Relaxed structures: Cmcm ScSi(010) on Pm-3m Cu3Au(110)

4 cells of ScSi(010) on 3 of Cu3Au(110), with [001] along [001]; the film is strained by +1.7% and −0.9% in the plane and +0.1% along its normal. The learned potential PET-MAD placed the film on the substrate, for up to three pairs of terminations. DFT then relaxed up to 6 Å on each side of the interface, with the rest of the substrate held and the rest of the film rigid, and the same atoms of each slab alone.

The interface (15 Au, 45 Cu, 24 Sc and 24 Si atoms), relaxed in r2SCAN+rVV10:
108
Lattice="3.726 0 0 0 15.8079 0 0 0 40.32" pbc="T T F"
Cu 3.724 0 7.333
Au 0.001 2.634 7.258
Cu 3.724 5.269 7.333
Au 0.001 7.903 7.258
Cu 3.724 10.538 7.333
Au 0.001 13.173 7.258
Cu 1.863 1.32 8.52
Cu 1.863 3.95 8.518
Cu 1.863 6.589 8.52
Cu 1.863 9.22 8.518
Cu 1.863 11.858 8.52
Cu 1.863 14.489 8.518
Au 0.002 -0.001 9.891
Cu 3.716 2.634 9.869
Au 0.002 5.269 9.891
Cu 3.716 7.904 9.869
Au 0.002 10.538 9.891
Cu 3.716 13.173 9.869
Cu 1.863 1.324 11.17
Cu 1.863 3.948 11.172
Cu 1.863 6.593 11.17
Cu 1.863 9.217 11.172
Cu 1.863 11.863 11.17
Cu 1.863 14.487 11.172
Cu 0 0 12.485
Au 0 2.635 12.485
Cu 0 5.269 12.485
Au 0 7.904 12.485
Cu 0 10.539 12.485
Au 0 13.173 12.485
Cu 1.863 1.317 13.803
Cu 1.863 3.952 13.803
Cu 1.863 6.587 13.803
Cu 1.863 9.221 13.803
Cu 1.863 11.856 13.803
Cu 1.863 14.491 13.803
Au 0 0.019 15.117
Cu 0 2.627 15.13
Au 0 5.27 15.105
Cu 0 7.913 15.13
Au 0 10.521 15.117
Cu 0 13.174 15.092
Cu 1.863 3.923 16.406
Cu 1.863 6.619 16.406
Cu 1.863 11.84 16.387
Cu 1.863 14.511 16.388
Cu 1.863 1.313 16.474
Cu 1.863 9.23 16.475
Cu 0 5.272 17.72
Au 0 13.176 17.681
Au 0 2.623 17.83
Au 0 7.921 17.83
Cu 0 10.552 17.81
Cu 0 15.8 17.81
Cu 1.863 4.084 18.914
Cu 1.863 6.461 18.914
Cu 1.863 11.907 18.922
Cu 1.863 14.445 18.923
Cu 1.863 1.216 19.104
Cu 1.863 9.329 19.104
Sc 0 11.082 20.639
Sc 0 15.273 20.639
Sc 0 3.176 20.653
Sc 0 7.372 20.653
Si 1.863 5.274 21.066
Si 1.863 13.177 21.068
Si 1.863 1.324 21.415
Si 1.863 9.224 21.415
Si 0 5.274 22.679
Si 0 13.178 22.677
Si 0 1.318 22.906
Si 0 9.229 22.906
Sc 1.863 3.34 23.435
Sc 1.863 7.208 23.436
Sc 1.863 11.243 23.437
Sc 1.863 15.113 23.437
Sc 0 1.322 25.586
Sc 0 5.274 25.586
Sc 0 9.226 25.586
Sc 0 13.178 25.586
Si 1.863 3.298 26.171
Si 1.863 7.25 26.171
Si 1.863 11.202 26.171
Si 1.863 15.154 26.171
Si 0 3.298 27.76
Si 0 7.25 27.76
Si 0 11.202 27.76
Si 0 15.154 27.76
Sc 1.863 1.322 28.344
Sc 1.863 5.274 28.344
Sc 1.863 9.226 28.344
Sc 1.863 13.178 28.344
Sc 3.72 3.298 30.496
Sc 3.72 7.25 30.496
Sc 3.72 11.202 30.496
Sc 3.72 15.154 30.496
Si 1.857 1.323 31.099
Si 1.857 5.275 31.099
Si 1.857 9.227 31.099
Si 1.857 13.179 31.099
Si 3.717 1.325 32.677
Si 3.717 5.277 32.677
Si 3.717 9.229 32.677
Si 3.717 13.181 32.677
Sc 1.854 3.302 33.137
Sc 1.854 7.254 33.137
Sc 1.854 11.206 33.137
Sc 1.854 15.158 33.137

The strained slab of Cmcm ScSi(010) alone (24 Sc and 24 Si atoms), relaxed in r2SCAN+rVV10:
48
Lattice="3.726 0 0 0 15.8079 0 0 0 25.6" pbc="T T F"
Sc 3.724 3.302 6.606
Sc 3.724 7.254 6.606
Sc 3.724 11.206 6.606
Sc 3.724 15.158 6.606
Si 1.861 1.326 7.014
Si 1.861 5.278 7.014
Si 1.861 9.23 7.014
Si 1.861 13.182 7.014
Si 3.724 1.326 8.669
Si 3.724 5.278 8.669
Si 3.724 9.23 8.669
Si 3.724 13.182 8.669
Sc 1.861 3.302 9.241
Sc 1.861 7.254 9.241
Sc 1.861 11.206 9.241
Sc 1.861 15.158 9.241
Sc 3.725 1.325 11.422
Sc 3.725 5.277 11.422
Sc 3.725 9.229 11.422
Sc 3.725 13.181 11.422
Si 1.863 3.301 12.007
Si 1.863 7.253 12.007
Si 1.863 11.205 12.007
Si 1.863 15.157 12.007
Si 3.725 3.302 13.595
Si 3.725 7.253 13.595
Si 3.725 11.206 13.595
Si 3.725 15.158 13.595
Sc 1.862 1.325 14.179
Sc 1.862 5.277 14.179
Sc 1.862 9.229 14.179
Sc 1.862 13.181 14.179
Sc 3.72 3.301 16.331
Sc 3.72 7.253 16.331
Sc 3.72 11.205 16.331
Sc 3.72 15.157 16.331
Si 1.857 1.326 16.934
Si 1.857 5.278 16.934
Si 1.857 9.23 16.934
Si 1.857 13.182 16.934
Si 3.717 1.329 18.512
Si 3.717 5.281 18.512
Si 3.717 9.233 18.512
Si 3.717 13.185 18.512
Sc 1.853 3.306 18.973
Sc 1.853 7.258 18.973
Sc 1.853 11.21 18.973
Sc 1.853 15.162 18.973

The interface (15 Au, 45 Cu, 24 Sc and 24 Si atoms), relaxed in r2SCAN+rVV10:
108
Lattice="3.726 0 0 0 15.8079 0 0 0 40.32" pbc="T T F"
Cu 1.862 1.419 7.262
Cu 1.863 3.848 7.263
Cu 1.862 6.688 7.262
Cu 1.863 9.117 7.263
Cu 1.862 11.957 7.262
Cu 1.863 14.386 7.263
Au 0 -0.001 8.295
Cu 3.725 2.635 8.35
Au 0 5.269 8.295
Cu 3.725 7.904 8.35
Au 0 10.538 8.295
Cu 3.725 13.173 8.35
Cu 1.863 1.297 9.727
Cu 1.863 3.973 9.728
Cu 1.863 6.566 9.727
Cu 1.863 9.242 9.728
Cu 1.863 11.836 9.727
Cu 1.863 14.512 9.728
Cu 3.725 0 10.985
Au 0.001 2.634 11.006
Cu 3.725 5.269 10.985
Au 0.001 7.904 11.006
Cu 3.725 10.539 10.985
Au 0.001 13.173 11.006
Cu 1.863 1.317 12.305
Cu 1.863 3.952 12.305
Cu 1.863 6.587 12.305
Cu 1.863 9.221 12.305
Cu 1.863 11.856 12.305
Cu 1.863 14.491 12.305
Au 0 0 13.622
Cu 0 2.635 13.622
Au 0 5.269 13.622
Cu 0 7.904 13.622
Au 0 10.539 13.622
Cu 0 13.173 13.622
Cu 1.863 1.293 14.935
Cu 1.863 3.947 14.917
Cu 1.863 6.602 14.948
Cu 1.863 9.206 14.948
Cu 1.863 11.861 14.916
Cu 1.863 14.515 14.936
Au 0 2.609 16.211
Cu 3.725 5.275 16.224
Cu 3.725 10.532 16.224
Au 0 13.198 16.211
Cu 0 0 16.317
Au 0 7.904 16.304
Cu 1.863 3.931 17.471
Cu 1.863 11.875 17.471
Cu 1.863 1.31 17.616
Cu 1.863 6.601 17.634
Cu 1.863 9.204 17.634
Cu 1.863 14.496 17.617
Cu 0 2.662 18.793
Au 0 5.189 18.801
Au 0 10.616 18.802
Cu 0 13.144 18.793
Au 0 -0.001 19
Cu 0 7.903 19.022
Sc 1.863 1.847 20.602
Sc 1.863 6.058 20.637
Sc 1.863 9.746 20.637
Sc 1.863 13.957 20.602
Si 0 3.908 21.044
Si 0 11.896 21.044
Si 0 7.902 21.376
Si 0 15.806 21.437
Si 1.863 3.952 22.638
Si 1.863 11.852 22.638
Si 1.863 7.902 22.888
Si 1.863 15.806 22.893
Sc 0 2.011 23.407
Sc 0 5.891 23.4
Sc 0 9.913 23.401
Sc 0 13.792 23.407
Sc 1.863 3.95 25.558
Sc 1.863 7.902 25.558
Sc 1.863 11.854 25.558
Sc 1.863 15.806 25.558
Si 0 1.974 26.143
Si 0 5.926 26.143
Si 0 9.878 26.143
Si 0 13.83 26.143
Si 1.863 1.974 27.732
Si 1.863 5.926 27.732
Si 1.863 9.878 27.732
Si 1.863 13.83 27.732
Sc 0 3.95 28.316
Sc 0 7.902 28.316
Sc 0 11.854 28.316
Sc 0 15.806 28.316
Sc 1.857 1.974 30.468
Sc 1.857 5.926 30.468
Sc 1.857 9.878 30.468
Sc 1.857 13.83 30.468
Si 3.72 -0.002 31.071
Si 3.72 3.95 31.071
Si 3.72 7.902 31.071
Si 3.72 11.854 31.071
Si 1.854 0.001 32.649
Si 1.854 3.953 32.649
Si 1.854 7.905 32.649
Si 1.854 11.857 32.649
Sc 3.717 1.978 33.109
Sc 3.717 5.93 33.109
Sc 3.717 9.882 33.109
Sc 3.717 13.834 33.109
